Relaxed structures from a DFT study of these cases:
- Ti on Si's site in CoSi (P213)
- Ti on Co's site in CoSi (P213)

They can include metastable forms and reference structures, such as a clean host or a free molecule. Learned potentials proposed many of the starting structures, and made any amorphous part.

A periodic cell (Co107Si108Ti, net moment 2.7 μB), relaxed in r2SCAN:
216
Lattice="13.1487 0 0 0 13.1487 0 0 0 13.1487" pbc="T T T"
Ti 0.631 0.631 0.631
Co 5.047 0.641 0.629
Co 9.376 0.638 0.629
Co 0.629 5.047 0.641
Co 5.031 5.03 0.64
Co 9.406 5.02 0.637
Co 0.629 9.376 0.638
Co 5.03 9.396 0.637
Co 9.399 9.396 0.636
Si 5.905 2.89 0.685
Si 10.26 2.877 0.675
Si 1.578 3.009 0.709
Si 1.513 7.258 0.686
Si 5.897 7.258 0.685
Si 10.272 7.254 0.682
Si 1.531 11.496 0.682
Si 5.894 11.635 0.683
Si 10.244 11.63 0.679
Si 7.258 0.686 1.513
Si 11.496 0.682 1.531
Si 2.891 5.092 1.523
Si 7.266 5.071 1.508
Si 11.64 5.07 1.502
Si 2.891 9.435 1.51
Si 7.259 9.445 1.506
Si 11.633 9.441 1.504
Si 3.009 0.709 1.578
Co 8.128 2.833 1.555
Co 12.55 2.767 1.558
Co 3.782 2.871 1.561
Co 3.752 7.218 1.555
Co 8.131 7.212 1.553
Co 12.509 7.211 1.553
Co 3.768 11.577 1.568
Co 8.115 11.589 1.554
Co 12.511 11.613 1.557
Co 10.337 3.738 2.817
Co 5.947 3.754 2.839
Co 1.555 8.128 2.833
Co 5.938 8.125 2.833
Co 10.317 8.123 2.83
Co 5.937 12.512 2.834
Co 1.558 12.55 2.767
Si 5.092 1.523 2.891
Si 9.435 1.51 2.891
Co 1.561 3.782 2.871
Si 0.685 5.905 2.89
Si 5.077 5.896 2.883
Si 9.454 5.886 2.875
Si 0.675 10.26 2.877
Si 5.078 10.265 2.879
Si 9.444 10.263 2.876
Co 10.279 12.489 2.854
Si 0.709 1.578 3.009
Si 3.713 3.713 3.713
Si 8.085 3.701 3.701
Si 12.458 3.714 3.71
Co 7.219 5.937 3.747
Co 11.594 5.938 3.744
Si 3.701 8.085 3.701
Si 8.082 8.078 3.698
Si 12.46 8.081 3.699
Co 2.817 10.337 3.738
Co 7.211 10.313 3.747
Co 11.598 10.325 3.732
Si 3.71 12.458 3.714
Si 8.07 12.458 3.707
Si 12.459 12.489 3.682
Co 2.871 1.561 3.782
Co 7.218 1.555 3.752
Co 11.577 1.568 3.768
Co 2.839 5.947 3.754
Co 0.641 0.629 5.047
Co 5.03 0.64 5.031
Co 9.396 0.637 5.03
Co 0.64 5.031 5.03
Co 5.029 5.029 5.029
Co 9.407 5.021 5.02
Co 0.637 9.406 5.02
Co 5.02 9.407 5.021
Co 9.405 9.403 5.021
Si 1.523 2.891 5.092
Si 5.896 2.883 5.077
Si 10.265 2.879 5.078
Si 1.508 7.266 5.071
Si 5.892 7.263 5.07
Si 10.27 7.259 5.067
Si 1.502 11.64 5.07
Si 5.89 11.64 5.074
Si 10.267 11.637 5.071
Si 2.89 0.685 5.905
Si 7.258 0.685 5.897
Si 11.635 0.683 5.894
Co 3.754 2.839 5.947
Co 8.125 2.833 5.938
Co 12.512 2.834 5.937
Si 2.883 5.077 5.896
Si 7.263 5.07 5.892
Si 11.64 5.074 5.89
Co 3.747 7.219 5.937
Co 8.128 7.214 5.935
Co 12.509 7.216 5.932
Si 7.26 9.448 5.89
Si 2.875 9.454 5.886
Si 11.64 9.452 5.882
Co 3.744 11.594 5.938
Co 8.122 11.593 5.939
Co 12.508 11.597 5.926
Co 5.937 3.747 7.219
Co 10.313 3.747 7.211
Co 1.555 3.752 7.218
Co 1.553 8.131 7.212
Co 5.935 8.128 7.214
Co 10.316 8.127 7.209
Co 1.553 12.509 7.211
Co 5.932 12.509 7.216
Co 10.31 12.506 7.21
Si 0.686 1.513 7.258
Si 5.071 1.508 7.266
Si 9.445 1.506 7.259
Si 0.685 5.897 7.258
Si 5.07 5.892 7.263
Si 9.448 5.89 7.26
Si 0.682 10.272 7.254
Si 5.067 10.27 7.259
Si 9.445 10.267 7.256
Co 2.833 1.555 8.128
Co 7.212 1.553 8.131
Co 11.589 1.554 8.115
Si 3.701 3.701 8.085
Si 8.078 3.698 8.082
Si 12.458 3.707 8.07
Co 2.833 5.938 8.125
Co 7.214 5.935 8.128
Co 11.593 5.939 8.122
Si 3.698 8.082 8.078
Si 8.078 8.078 8.078
Si 12.46 8.08 8.073
Co 2.83 10.317 8.123
Co 7.209 10.316 8.127
Co 11.591 10.312 8.118
Si 3.699 12.46 8.081
Si 8.073 12.46 8.08
Si 12.455 12.457 8.067
Co 0.638 0.629 9.376
Co 5.02 0.637 9.406
Co 9.396 0.636 9.399
Si 1.51 2.891 9.435
Si 10.263 2.876 9.444
Co 0.637 5.03 9.396
Co 5.021 5.02 9.407
Co 9.403 5.021 9.405
Si 1.506 7.259 9.445
Si 5.89 7.26 9.448
Si 10.267 7.256 9.445
Co 0.636 9.399 9.396
Co 5.021 9.405 9.403
Co 9.4 9.4 9.4
Si 1.504 11.633 9.441
Si 10.258 11.633 9.436
Si 5.886 2.875 9.454
Si 5.882 11.64 9.452
Si 11.63 0.679 10.244
Si 2.877 0.675 10.26
Si 7.254 0.682 10.272
Co 3.738 2.817 10.337
Co 8.123 2.83 10.317
Co 12.489 2.854 10.279
Si 2.879 5.078 10.265
Si 7.259 5.067 10.27
Si 11.637 5.071 10.267
Co 3.747 7.211 10.313
Co 8.127 7.209 10.316
Co 12.506 7.21 10.31
Si 2.876 9.444 10.263
Si 7.256 9.445 10.267
Si 11.633 9.436 10.258
Co 3.732 11.598 10.325
Co 8.118 11.591 10.312
Co 12.505 11.574 10.292
Si 0.682 1.531 11.496
Si 5.07 1.502 11.64
Si 9.441 1.504 11.633
Co 5.938 3.744 11.594
Co 10.325 3.732 11.598
Co 1.568 3.768 11.577
Si 0.683 5.894 11.635
Si 5.074 5.89 11.64
Si 9.452 5.882 11.64
Co 1.554 8.115 11.589
Co 5.939 8.122 11.593
Co 10.312 8.118 11.591
Si 0.679 10.244 11.63
Si 5.071 10.267 11.637
Si 9.436 10.258 11.633
Co 1.557 12.511 11.613
Co 5.926 12.508 11.597
Co 10.292 12.505 11.574
Si 12.403 12.403 12.403
Co 7.211 1.553 12.509
Co 11.613 1.557 12.511
Si 3.714 3.71 12.458
Si 8.081 3.699 12.46
Si 12.489 3.682 12.459
Co 2.834 5.937 12.512
Co 7.216 5.932 12.509
Co 11.597 5.926 12.508
Si 3.707 8.07 12.458
Si 8.08 8.073 12.46
Si 12.457 8.067 12.455
Co 2.854 10.279 12.489
Co 7.21 10.31 12.506
Co 11.574 10.292 12.505
Si 3.682 12.459 12.489
Si 8.067 12.455 12.457
Co 2.767 1.558 12.55

A periodic cell (Co108Si107Ti), relaxed in r2SCAN:
216
Lattice="13.1487 0 0 0 13.1487 0 0 0 13.1487" pbc="T T T"
Co 0.628 0.628 0.628
Co 5.022 0.634 0.63
Co 9.4 0.636 0.635
Co 0.63 5.022 0.634
Co 5.023 5.017 0.648
Co 9.406 5.023 0.637
Co 0.635 9.4 0.636
Co 5.023 9.404 0.64
Co 9.402 9.404 0.639
Si 1.487 2.865 0.662
Si 5.896 2.874 0.675
Si 10.27 2.876 0.68
Si 1.504 7.256 0.688
Si 5.887 7.257 0.692
Si 10.272 7.261 0.685
Si 1.499 11.633 0.678
Si 5.888 11.642 0.686
Si 10.267 11.641 0.683
Si 2.865 0.662 1.487
Si 7.256 0.688 1.504
Si 11.633 0.678 1.499
Co 3.724 2.795 1.489
Co 8.135 2.827 1.55
Co 12.49 2.819 1.536
Si 2.869 5.053 1.51
Si 7.269 5.073 1.503
Si 11.642 5.067 1.504
Si 2.876 9.45 1.504
Si 7.259 9.452 1.507
Si 11.64 9.451 1.505
Co 3.743 11.588 1.548
Co 12.503 11.591 1.549
Co 3.741 7.215 1.556
Co 8.13 7.216 1.556
Co 12.504 7.216 1.551
Co 8.124 11.596 1.555
Co 1.489 3.724 2.795
Co 5.971 3.738 2.828
Co 10.32 3.746 2.828
Co 1.55 8.135 2.827
Co 5.937 8.129 2.834
Co 10.319 8.13 2.83
Co 1.536 12.49 2.819
Co 5.93 12.517 2.83
Co 10.314 12.509 2.829
Si 0.662 1.487 2.865
Si 5.053 1.51 2.869
Si 9.45 1.504 2.876
Si 0.675 5.896 2.874
Si 5.083 5.896 2.89
Si 9.456 5.891 2.877
Si 0.68 10.27 2.876
Si 5.069 10.276 2.876
Si 9.449 10.274 2.877
Co 2.795 1.489 3.724
Co 11.588 1.548 3.743
Co 7.215 1.556 3.741
Ti 3.719 3.719 3.719
Si 8.099 3.697 3.7
Si 12.458 3.694 3.693
Co 11.596 5.939 3.746
Co 2.828 5.971 3.738
Si 3.7 8.099 3.697
Si 8.086 8.087 3.699
Si 12.463 8.083 3.698
Co 2.828 10.32 3.746
Co 7.21 10.323 3.746
Co 11.592 10.318 3.745
Si 3.693 12.458 3.694
Si 8.077 12.469 3.697
Si 12.457 12.459 3.695
Co 7.228 5.944 3.751
Co 0.634 0.63 5.022
Co 5.017 0.648 5.023
Co 9.404 0.64 5.023
Co 0.648 5.023 5.017
Co 9.414 5.024 5.025
Co 0.637 9.406 5.023
Co 5.025 9.414 5.024
Co 9.406 9.409 5.023
Si 1.51 2.869 5.053
Si 5.896 2.89 5.083
Si 10.276 2.876 5.069
Co 5.098 5.098 5.098
Si 1.503 7.269 5.073
Si 5.912 7.291 5.079
Si 10.278 7.265 5.07
Si 1.504 11.642 5.067
Si 10.27 11.645 5.068
Si 5.887 11.653 5.067
Si 2.874 0.675 5.896
Si 7.257 0.692 5.887
Si 11.642 0.686 5.888
Co 8.129 2.834 5.937
Co 12.517 2.83 5.93
Si 2.89 5.083 5.896
Si 7.291 5.079 5.912
Si 11.653 5.067 5.887
Co 3.751 7.228 5.944
Co 8.142 7.227 5.943
Co 12.513 7.214 5.938
Si 2.877 9.456 5.891
Si 7.264 9.46 5.894
Si 11.644 9.453 5.89
Co 3.746 11.596 5.939
Co 8.127 11.602 5.936
Co 12.509 11.595 5.936
Co 3.738 2.828 5.971
Co 1.556 3.741 7.215
Co 10.323 3.746 7.21
Co 5.944 3.751 7.228
Co 1.556 8.13 7.216
Co 5.943 8.142 7.227
Co 10.324 8.132 7.216
Co 1.551 12.504 7.216
Co 5.938 12.513 7.214
Co 10.319 12.512 7.213
Si 0.688 1.504 7.256
Si 5.073 1.503 7.269
Si 9.452 1.507 7.259
Si 0.692 5.887 7.257
Si 5.079 5.912 7.291
Si 9.46 5.894 7.264
Si 0.685 10.272 7.261
Si 5.07 10.278 7.265
Si 9.452 10.275 7.261
Co 2.827 1.55 8.135
Co 7.216 1.556 8.13
Co 11.596 1.555 8.124
Si 3.697 3.7 8.099
Si 8.087 3.699 8.086
Si 12.469 3.697 8.077
Co 2.834 5.937 8.129
Co 7.227 5.943 8.142
Co 11.602 5.936 8.127
Si 3.699 8.086 8.087
Si 8.086 8.086 8.086
Si 12.466 8.08 8.082
Co 2.83 10.319 8.13
Co 7.216 10.324 8.132
Co 11.596 10.319 8.128
Si 3.698 12.463 8.083
Si 8.082 12.466 8.08
Si 12.462 12.463 8.078
Co 0.636 0.635 9.4
Co 5.023 0.637 9.406
Co 9.404 0.639 9.402
Si 10.274 2.877 9.449
Co 0.64 5.023 9.404
Co 5.024 5.025 9.414
Co 9.409 5.023 9.406
Co 0.639 9.402 9.404
Co 5.023 9.406 9.409
Co 9.406 9.406 9.406
Si 1.504 2.876 9.45
Si 5.891 2.877 9.456
Si 1.507 7.259 9.452
Si 5.894 7.264 9.46
Si 10.275 7.261 9.452
Si 1.505 11.64 9.451
Si 5.89 11.644 9.453
Si 10.271 11.643 9.45
Si 2.876 0.68 10.27
Si 7.261 0.685 10.272
Si 11.641 0.683 10.267
Co 3.746 2.828 10.32
Co 8.13 2.83 10.319
Co 12.509 2.829 10.314
Si 2.876 5.069 10.276
Si 7.265 5.07 10.278
Si 11.645 5.068 10.27
Co 3.746 7.21 10.323
Co 8.132 7.216 10.324
Co 12.512 7.213 10.319
Si 2.877 9.449 10.274
Si 7.261 9.452 10.275
Si 11.643 9.45 10.271
Co 3.745 11.592 10.318
Co 8.128 11.596 10.319
Co 12.509 11.593 10.316
Si 0.678 1.499 11.633
Si 5.067 1.504 11.642
Si 9.451 1.505 11.64
Co 1.548 3.743 11.588
Co 5.939 3.746 11.596
Co 10.318 3.745 11.592
Si 0.686 5.888 11.642
Si 9.453 5.89 11.644
Co 1.555 8.124 11.596
Co 5.936 8.127 11.602
Co 10.319 8.128 11.596
Si 0.683 10.267 11.641
Si 5.068 10.27 11.645
Si 9.45 10.271 11.643
Co 1.549 12.503 11.591
Co 5.936 12.509 11.595
Co 10.316 12.509 11.593
Si 5.067 5.887 11.653
Co 2.819 1.536 12.49
Co 11.591 1.549 12.503
Co 7.216 1.551 12.504
Si 3.694 3.693 12.458
Si 8.083 3.698 12.463
Si 12.459 3.695 12.457
Co 2.83 5.93 12.517
Co 7.214 5.938 12.513
Co 11.595 5.936 12.509
Si 3.697 8.077 12.469
Si 8.08 8.082 12.466
Si 12.463 8.078 12.462
Co 2.829 10.314 12.509
Co 7.213 10.319 12.512
Co 11.593 10.316 12.509
Si 3.695 12.457 12.459
Si 8.078 12.462 12.463
Si 12.458 12.458 12.458
